Relaxed surfaces of Ag2MgGeTe4 (I-4)

Miller indices refer to the conventional cell with roughly a = 6.4 Å, c = 12.4 Å. A slab's termination, or an adsorbate's site, needn't be the most stable one. Unless it was free, the lattice is the bulk crystal's, which may come from another functional.

A (101) slab (6 Ag, 3 Ge, 3 Mg and 12 Te atoms), relaxed in r2SCAN+rVV10 with the first 11 atoms held:
24
Lattice="6.3701 0 0 -3.185 6.9612 0 0 0 30.5981" pbc="T T F"
Mg 0 1.295 11.448
Te 1.502 6.142 12.07
Ag 3.185 4.047 12.864
Te 1.52 1.943 13.675
Ag 0 6.799 14.28
Te -1.502 4.618 15.031
Ge 0 2.589 15.696
Te 4.85 0.569 16.346
Mg 3.185 5.341 17.112
Te 1.502 3.227 17.734
Ag 3.185 1.132 18.528
Te 0.948 4.812 7.69
Ag 3.055 6.256 8.318
Ag 2.827 3.371 8.965
Te 1.81 0.728 9.364
Ge 0.007 5.541 10.019
Te -1.52 3.519 10.702
Te -1.647 5.961 19.311
Ag 0.204 4.027 20.097
Te 5.001 1.77 20.51
Ge 3.227 6.665 21.37
Mg 2.811 2.314 22.053
Te 1.665 4.8 22.243
Te 1.415 0.412 23.371

A (110) slab (12 Ag, 6 Ge, 6 Mg and 24 Te atoms), relaxed in r2SCAN+rVV10 with the first 24 atoms held:
48
Lattice="9.0086 0 0 0 12.3796 0 0 0 27.913" pbc="T T F"
Te 0.013 4.69 11.589
Te 4.517 10.88 11.589
Ag 2.252 3.095 11.704
Mg 6.756 3.095 11.704
Mg 2.252 9.285 11.704
Ag 6.756 9.285 11.704
Te 4.491 4.69 11.82
Te 8.996 10.88 11.82
Te 2.137 1.499 13.944
Te 6.641 7.689 13.944
Ge 0 0 13.956
Ag 4.504 0 13.956
Te 6.872 1.499 13.969
Ag 0 6.19 13.956
Ge 4.504 6.19 13.956
Te 2.368 7.689 13.969
Te 4.517 4.69 16.093
Te 0.013 10.88 16.093
Mg 2.252 3.095 16.209
Ag 6.756 3.095 16.209
Ag 2.252 9.285 16.209
Mg 6.756 9.285 16.209
Te 8.996 4.69 16.324
Te 4.491 10.88 16.324
Te 8.914 4.623 7.493
Te 5.12 10.97 7.468
Ag 3.636 9.002 8.338
Te 6.959 8.294 9.031
Te 2.497 1.56 9.235
Mg 2.007 4.356 9.211
Te 6.674 1.818 9.273
Ge 8.603 6.287 9.387
Ge 4.726 0.091 9.502
Te 2.161 7.281 9.681
Ag 0.018 0.673 10.087
Ag 5.061 6.879 10.25
Ag 8.452 0.689 17.663
Ag 4.487 6.863 17.826
Te 2.343 1.091 18.232
Ge 8.787 6.281 18.411
Ge 4.91 0.097 18.526
Te 6.839 8.008 18.64
Te 2.007 7.75 18.678
Mg 2.497 10.546 18.702
Te 6.554 2.104 18.882
Ag 0.868 2.812 19.575
Te 8.393 4.78 20.445
Te 4.599 10.812 20.42

A (101) slab (12 Ag, 6 Ge, 6 Mg and 24 Te atoms), relaxed in r2SCAN+rVV10 with the first 26 atoms held:
48
Lattice="7.6552 0 0 -2.3546 11.5851 0 0 0 31.3926" pbc="T T F"
Mg 3.828 5.254 11.448
Mg -1.177 11.046 11.448
Te -0.045 1.872 12.07
Te 2.605 7.664 12.07
Ag 5.005 1.213 12.864
Ag 0 7.005 12.864
Te 3.785 3.602 13.675
Te -1.22 9.394 13.675
Ag 1.177 2.964 14.28
Ag 3.828 8.756 14.28
Te -0.181 5.237 15.031
Te 2.47 11.029 15.031
Ge 5.005 4.715 15.696
Ge 0 10.508 15.696
Te 1.15 1.145 16.346
Te 3.8 6.938 16.346
Mg 6.182 0.674 17.112
Mg 1.177 6.467 17.112
Te 4.96 3.084 17.734
Te -0.045 8.877 17.734
Ag 2.355 2.425 18.528
Ag 5.005 8.218 18.528
Te 1.135 4.814 19.339
Te 3.785 10.607 19.339
Ag 6.182 4.177 19.944
Ag 1.177 9.969 19.944
Te 6.531 2.94 7.848
Te 1.715 8.426 7.772
Ag 6.899 0.427 8.488
Ag -0.468 7.649 9.042
Ag 4.336 2.044 9.208
Te 2.518 4.113 9.29
Te 5.195 9.635 9.42
Ge 0.11 3.557 10.035
Ge 2.654 9.219 9.952
Te 1.469 11.466 10.731
Te 6.463 5.721 10.763
Te 2.186 0.685 20.631
Te 4.784 6.476 20.735
Mg -1.622 8.93 21.035
Ge 7.311 0.44 21.322
Ge 2.274 5.996 21.345
Mg 3.563 2.679 21.896
Te 6.279 2.6 22.222
Te 0.763 7.982 22.165
Ag 2.823 9.592 22.365
Te 5.188 10.353 23.279
Te 2.352 4.53 23.414

A (001) slab (6 Ag, 3 Ge, 3 Mg and 12 Te atoms), relaxed in r2SCAN+rVV10 with the first 14 atoms held:
24
Lattice="6.3701 0 0 0 6.3701 0 0 0 32.9694" pbc="T T F"
Te 1.665 1.683 11.794
Te 4.705 4.687 11.794
Mg 3.185 0 13.39
Ag 0 3.185 13.39
Te 4.868 1.52 14.985
Te 1.502 4.85 14.985
Ge 0 0 16.485
Ag 3.185 3.185 16.485
Te 1.52 1.502 17.984
Te 4.85 4.868 17.984
Ag 3.185 0 19.58
Mg 0 3.185 19.58
Te 4.687 1.665 21.175
Te 1.683 4.705 21.175
Te 4.599 1.631 8.632
Te 1.771 4.739 8.632
Mg 0 3.185 9.964
Ag 0 0 10.154
Ge 3.185 3.185 10.17
Ge 3.185 3.185 22.708
Ag 0 0 22.845
Te 1.969 1.485 24.229
Te 4.401 4.885 24.229
Ag 0 3.185 24.312

A (103) slab (12 Ag, 6 Ge, 6 Mg and 24 Te atoms), relaxed in r2SCAN+rVV10 with the first 18 atoms held:
48
Lattice="11.8219 0 0 3.4324 12.2691 0 0 0 24.79" pbc="T T F"
Ge 9.914 0.534 10.663
Ge 11.63 6.668 10.663
Te 0.51 1.417 11.095
Te 2.227 7.551 11.095
Ag 4.003 5.495 11.529
Ag 5.719 11.629 11.529
Te 4.785 0.39 12.052
Te 6.501 6.525 12.052
Ag 8.198 4.321 12.395
Ag 9.914 10.456 12.395
Te 10.782 5.346 12.748
Te 12.498 11.481 12.748
Mg 12.393 3.148 13.261
Mg 14.109 9.282 13.261
Te 3.176 3.997 13.685
Te 4.892 10.132 13.685
Ge 4.766 1.974 14.127
Ge 6.482 8.109 14.127
Te 8.831 12.25 7.848
Te 6.785 5.621 7.857
Te 11.715 5.689 8.257
Te 13.405 11.584 8.43
Ge 2.906 0.007 8.603
Ag 9.222 4.7 8.657
Ag 10.87 10.751 8.859
Te 4.585 4.351 9.061
Ag 12.068 3.346 9.337
Te 5.76 9.822 9.31
Ag 3.045 9.596 9.513
Mg 7.445 7.629 9.666
Mg 5.742 1.923 9.775
Te 8.408 2.608 10.219
Te 9.958 8.652 10.283
Te 7.259 2.644 14.471
Te 9.006 8.854 14.557
Ag 8.891 0.48 15.186
Ag 3.413 6.34 15.177
Ag 10.679 6.686 15.203
Ag 1.548 0.019 15.442
Te 11.201 2.069 15.533
Te 13.126 8.117 15.594
Mg 7.967 5.017 15.67
Mg 9.286 11.109 16.07
Te 5.915 6.829 16.284
Te 4.001 0.876 16.358
Ge 13.723 10.617 16.452
Te 10.463 4.473 16.87
Te 11.543 11.557 17.561
